Relaxed crystal structures

Cu2ZnSiSe4 (Pmn21), relaxed in HSE06:
{"group": "Pmn2_1", "cell": {"a": 7.777, "b": 6.832, "c": 6.483}, "sites": [["Cu", "4b", 0.2473, 0.1742, 0], ["Zn", "2a", 0, 0.3501, 0.4891], ["Si", "2a", 0, 0.6694, 0.9898], ["Se", "2a", 0, 0.3545, 0.8723], ["Se", "2a", 0, 0.6803, 0.3438], ["Se", "4b", 0.2384, 0.835, 0.8731]]}

CsCuHfSe3 (Cmcm), relaxed in HSE06:
{"group": "Cmcm", "cell": {"a": 3.916, "b": 16.164, "c": 10.221}, "sites": [["Cs", "4c", 0, 0.7456, 0.25], ["Hf", "4a", 0, 0, 0], ["Cu", "4c", 0, 0.4667, 0.25], ["Se", "4c", 0, 0.0578, 0.25], ["Se", "8f", 0, 0.3888, 0.0479]]}

CsCu2NbSe4 (Ama2), relaxed in HSE06:
{"group": "Ama2", "cell": {"a": 7.962, "b": 20.317, "c": 5.779}, "sites": [["Cs", "4b", 0.25, 0.3164, 0.75], ["Nb", "4b", 0.25, 0.1026, 0.0029], ["Cu", "4a", 0, 0, -0.0104], ["Cu", "4b", 0.25, 0.0999, 0.5034], ["Se", "4b", 0.25, 0.0038, 0.2424], ["Se", "4b", 0.25, 0.1971, 0.2512], ["Se", "8c", 0.4964, 0.1013, 0.7599]]}

CsCuThSe3 (Cmcm), relaxed in HSE06:
{"group": "Cmcm", "cell": {"a": 4.254, "b": 16.096, "c": 10.959}, "sites": [["Cs", "4c", 0, 0.7433, 0.25], ["Th", "4a", 0, 0, 0], ["Cu", "4c", 0, 0.4698, 0.25], ["Se", "4c", 0, 0.0586, 0.25], ["Se", "8f", 0, 0.3843, 0.0629]]}

Ba2Cu2ThSe5 (C2/m), relaxed in HSE06:
{"group": "C2/m", "cell": {"a": 14.188, "b": 4.296, "c": 9.834, "beta": 115.73}, "sites": [["Ba", "4i", 0.1738, 0, 0.6902], ["Cu", "4i", 0.5533, 0, 0.2935], ["Th", "2a", 0, 0, 0], ["Se", "4i", 0.1499, 0, 0.3126], ["Se", "4i", 0.383, 0, 0.0638], ["Se", "2d", 0, 0.5, 0.5]]}

CsCuHfSe3 (P21/m), relaxed in HSE06:
{"group": "P2_1/m", "cell": {"a": 9.369, "b": 3.937, "c": 10.406, "beta": 118.98}, "sites": [["Cs", "2e", 0.4692, 0.75, 0.7386], ["Hf", "2e", 0.9772, 0.25, 0.1634], ["Cu", "2e", 0.982, 0.75, 0.3995], ["Se", "2e", 0.1615, 0.25, 0.4463], ["Se", "2e", 0.7709, 0.75, 0.1406], ["Se", "2e", 0.1643, 0.75, 0.14]]}

CsCuHfSe2S (Cmcm), relaxed in HSE06:
{"group": "Cmcm", "cell": {"a": 3.882, "b": 15.974, "c": 9.962}, "sites": [["Cs", "4c", 0, 0.7383, 0.25], ["Hf", "4a", 0, 0, 0], ["Cu", "4c", 0, 0.4678, 0.25], ["S", "4c", 0, 0.0494, 0.25], ["Se", "8f", 0, 0.3863, 0.0455]]}

CsY2CuSe4 (Cmcm), relaxed in HSE06:
{"group": "Cmcm", "cell": {"a": 4.168, "b": 14.544, "c": 14.496}, "sites": [["Cs", "4c", 0, 0.1088, 0.25], ["Y", "8f", 0, 0.3661, 0.0623], ["Cu", "4c", 0, 0.8332, 0.25], ["Se", "4c", 0, 0.4217, 0.25], ["Se", "8f", 0, 0.2578, 0.6054], ["Se", "4a", 0, 0, 0]]}

CsLa2CuSe4 (Cmcm), relaxed in HSE06:
{"group": "Cmcm", "cell": {"a": 4.348, "b": 15.124, "c": 14.895}, "sites": [["Cs", "4c", 0, 0.1058, 0.25], ["La", "8f", 0, 0.3656, 0.0608], ["Cu", "4c", 0, 0.8345, 0.25], ["Se", "4c", 0, 0.4201, 0.25], ["Se", "8f", 0, 0.2582, 0.6109], ["Se", "4a", 0, 0, 0]]}

CsNd2CuSe4 (Cmcm), relaxed in HSE06:
{"group": "Cmcm", "cell": {"a": 4.272, "b": 14.903, "c": 14.753}, "sites": [["Cs", "4c", 0, 0.1067, 0.25], ["Nd", "8f", 0, 0.3657, 0.0615], ["Cu", "4c", 0, 0.8346, 0.25], ["Se", "4c", 0, 0.4215, 0.25], ["Se", "8f", 0, 0.2586, 0.6096], ["Se", "4a", 0, 0, 0]]}

CsNd2CuSe3S (Cmcm), relaxed in HSE06:
{"group": "Cmcm", "cell": {"a": 4.212, "b": 14.714, "c": 14.724}, "sites": [["Cs", "4c", 0, 0.11, 0.25], ["Nd", "8f", 0, 0.3705, 0.0597], ["Cu", "4c", 0, 0.8356, 0.25], ["Se", "4c", 0, 0.4244, 0.25], ["Se", "8f", 0, 0.2574, 0.6087], ["S", "4a", 0, 0, 0]]}

CsNd2CuSe4 (C2/m), relaxed in HSE06:
{"group": "C2/m", "cell": {"a": 14.9, "b": 4.273, "c": 16.574, "beta": 115.8}, "sites": [["Cs", "4i", 0.8183, 0, 0.1681], ["Nd", "2a", 0, 0, 0], ["Nd", "2d", 0, 0.5, 0.5], ["Nd", "4i", 0.1658, 0, 0.3681], ["Cu", "4i", 0.5509, 0, 0.186], ["Se", "4i", 0.145, 0, 0.1954], ["Se", "4i", 0.3978, 0, 0.0473], ["Se", "4i", 0.5223, 0, 0.3327], ["Se", "4i", 0.8388, 0, 0.4428]]}

CsNd2CuSe4 (P2/m), relaxed in HSE06:
{"group": "P2/m", "cell": {"a": 7.481, "b": 4.279, "c": 15.123, "beta": 99.76}, "sites": [["Cs", "1c", 0, 0, 0.5], ["Cs", "1h", 0.5, 0.5, 0.5], ["Nd", "2m", 0.5638, 0, 0.2128], ["Nd", "2n", 0.0695, 0.5, 0.2185], ["Cu", "2m", 0.1784, 0, 0.0579], ["Se", "2m", 0.8727, 0, 0.1085], ["Se", "2n", 0.3511, 0.5, 0.1044], ["Se", "2m", 0.2775, 0, 0.3272], ["Se", "2n", 0.7661, 0.5, 0.3234]]}
